Relaxed structures from a DFT study of these cases:
- solid In(C7H9O2)3 (C7H9O2 has SMILES CC(=O)C1=C([O-])CCC1); molecular crystal, 4 formula units per primitive cell, hypothetical packing copied from the Al analogue
- gaseous In(C7H9O2)3 (C7H9O2 has SMILES CC(=O)C1=C([O-])CCC1); 4 formula units per primitive cell, hypothetical packing copied from the Al analogue

They can include metastable forms, forms that only their symmetry keeps from distorting, and reference structures, such as a clean host or a free molecule. Many lattices were held, and may come from another functional.

The crystal (In(C7H9O2)3), relaxed in rev-vdW-DF2 with the lattice free:
{"group": "P2_1/c", "cell": {"a": 8.267, "b": 15.727, "c": 15.33, "beta": 94.04}, "sites": [["C", "4e", 0.0411, 0.6504, 0.5466], ["C", "4e", 0.0632, 0.6381, 0.3206], ["C", "4e", 0.0997, 0.1565, 0.1658], ["C", "4e", 0.1121, 0.5471, 0.3087], ["C", "4e", 0.1366, 0.101, 0.4286], ["C", "4e", 0.1382, 0.6473, 0.6332], ["C", "4e", 0.1599, 0.2351, 0.1381], ["C", "4e", 0.1694, 0.0067, 0.4313], ["C", "4e", 0.2316, 0.0895, 0.1635], ["C", "4e", 0.2534, 0.5287, 0.0057], ["C", "4e", 0.2891, 0.6156, 0.0194], ["C", "4e", 0.3071, 0.6361, 0.6337], ["C", "4e", 0.3132, 0.0222, 0.5857], ["C", "4e", 0.333, 0.2257, 0.1141], ["C", "4e", 0.3682, 0.6291, 0.1105], ["C", "4e", 0.3883, 0.1424, 0.1589], ["C", "4e", 0.397, 0.623, 0.5518], ["C", "4e", 0.4096, 0.1339, 0.8214], ["C", "4e", 0.4189, 0.6403, 0.7072], ["C", "4e", 0.4273, 0.5399, 0.1383], ["C", "4e", 0.4341, 0.0922, 0.9119], ["H", "4e", 0.0452, 0.5884, 0.5128], ["H", "4e", 0.0457, 0.5186, 0.2509], ["H", "4e", 0.046, 0.1164, 0.375], ["H", "4e", 0.0809, 0.5083, 0.3652], ["H", "4e", 0.0855, 0.1666, 0.9435], ["H", "4e", 0.0934, 0.6978, 0.5037], ["H", "4e", 0.0977, 0.1246, 0.4914], ["H", "4e", 0.2111, 0.0426, 0.6236], ["H", "4e", 0.2119, 0.0486, 0.1046], ["H", "4e", 0.2365, 0.0462, 0.2202], ["H", "4e", 0.2432, 0.5436, 0.3022], ["H", "4e", 0.25, 0.1352, 0.4166], ["H", "4e", 0.2756, 0.6539, 0.1528], ["H", "4e", 0.3276, 0.1001, 0.7734], ["H", "4e", 0.3312, 0.2213, 0.0418], ["H", "4e", 0.3372, 0.1069, 0.9552], ["H", "4e", 0.3372, 0.5762, 0.5065], ["H", "4e", 0.3602, 0.1993, 0.8257], ["H", "4e", 0.3779, 0.0808, 0.5691], ["H", "4e", 0.4046, 0.683, 0.5145], ["H", "4e", 0.4079, 0.2188, 0.6338], ["H", "4e", 0.429, 0.5295, 0.2093], ["H", "4e", 0.4367, 0.0225, 0.9038], ["H", "4e", 0.4394, 0.1569, 0.2256], ["H", "4e", 0.4481, 0.0303, 0.3806], ["H", "4e", 0.4639, 0.6779, 0.1104], ["H", "4e", 0.4837, 0.1097, 0.1253], ["In", "4e", 0.1559, 0.6698, 0.8354], ["O", "4e", 0.0571, 0.6558, 0.7016], ["O", "4e", 0.0868, 0.193, 0.6274], ["O", "4e", 0.1194, 0.5356, 0.8621], ["O", "4e", 0.1788, 0.6935, 0.3198], ["O", "4e", 0.2611, 0.6798, 0.9684], ["O", "4e", 0.3938, 0.6504, 0.7884]]}

A free molecule (21 C, 27 H, 1 In and 6 O atoms), relaxed in rev-vdW-DF2:
55
pbc="F F F"
H -3.89 -2.298 -0.554
H -5.035 -1.091 0.127
H -4.302 -2.301 1.19
H 3.935 2.409 0.467
H 3.498 3.886 -0.46
H 4.278 2.53 -1.288
H 1.518 -4.129 -2.379
H 3.106 -3.392 -2.121
H 1.914 -2.587 -3.201
H -3.034 3.078 2.454
H -1.887 2.468 3.663
H -0.925 3.805 -3.158
H -0.847 2.358 -4.183
H 0.929 -3.061 3.378
H 2.607 -2.637 2.989
H -4.738 -0.499 2.806
H -5.115 0.941 1.846
H 3.047 3.561 -3.157
H 1.897 4.694 -2.43
H 2.088 -5.018 -0.156
H 3.459 -4.069 0.441
H -4.622 1.985 3.987
H -3.43 0.73 4.389
H 0.919 4.477 -4.646
H 1.471 2.794 -4.787
H 2.696 -5.055 2.529
H 1.006 -5.053 1.978
O -1.91 -0.93 -0.161
O 1.814 1.279 0.047
O 0.874 -1.29 -1.416
O -0.956 1.451 1.396
O -0.594 1.366 -1.735
O 0.659 -1.134 1.571
C -2.949 -0.739 0.575
C 2.212 2.178 -0.785
C 1.479 -2.385 -1.113
C -2.118 1.236 1.889
C 0.195 2.213 -2.283
C 1.253 -2.253 1.387
C -3.069 0.241 1.577
C 1.496 2.616 -1.914
C 1.644 -2.891 0.19
C -4.112 -1.663 0.311
C 3.561 2.787 -0.491
C 2.04 -3.163 -2.277
C -2.671 2.161 2.956
C -0.259 2.991 -3.503
C 1.683 -3.087 2.578
C -4.312 0.443 2.425
C 1.989 3.683 -2.874
C 2.36 -4.189 0.515
C -3.823 1.355 3.572
C 1.049 3.537 -4.091
C 1.944 -4.474 1.976
In -0.024 0.135 -0.049

A free molecule (21 C, 27 H, 1 In and 6 O atoms), relaxed in rev-vdW-DF2:
55
pbc="F F F"
H -3.922 -2.528 1.177
H -3.657 -2.394 -0.59
H -4.861 -1.352 0.246
H 3.497 4.113 -0.489
H 4.339 2.734 -1.211
H 3.911 2.69 0.529
H 1.988 -2.554 -3.153
H 1.302 -4.024 -2.395
H 2.965 -3.549 -2.015
H -3.156 2.933 2.539
H -1.871 2.434 3.658
H -0.801 3.842 -3.36
H -0.657 2.357 -4.321
H 0.627 -2.899 3.372
H 2.361 -2.731 3.036
H -4.432 -0.815 2.914
H -5.028 0.593 2.018
H 3.17 3.67 -3.184
H 1.971 4.81 -2.552
H 1.598 -5.015 -0.129
H 3.074 -4.28 0.518
H -4.507 1.646 4.148
H -3.161 0.522 4.439
H 1.093 4.486 -4.797
H 1.678 2.808 -4.844
H 2.1 -5.138 2.575
H 0.449 -4.882 1.967
O -1.786 -0.864 -0.25
O 1.841 1.492 0.054
O 1.016 -1.143 -1.415
O -0.984 1.56 1.315
O -0.492 1.47 -1.825
O 0.694 -0.961 1.557
C -2.79 -0.804 0.554
C 2.257 2.367 -0.794
C 1.444 -2.313 -1.094
C -2.082 1.212 1.875
C 0.306 2.307 -2.375
C 1.126 -2.155 1.393
C -2.941 0.127 1.598
C 1.584 2.747 -1.969
C 1.464 -2.845 0.208
C -3.872 -1.83 0.325
C 3.579 3.015 -0.464
C 1.961 -3.154 -2.236
C -2.661 2.054 2.995
C -0.108 3.027 -3.643
C 1.393 -3.039 2.596
C -4.138 0.175 2.53
C 2.1 3.784 -2.95
C 1.967 -4.234 0.555
C -3.674 1.116 3.665
C 1.215 3.572 -4.199
C 1.464 -4.451 1.999
In 0.049 0.288 -0.099
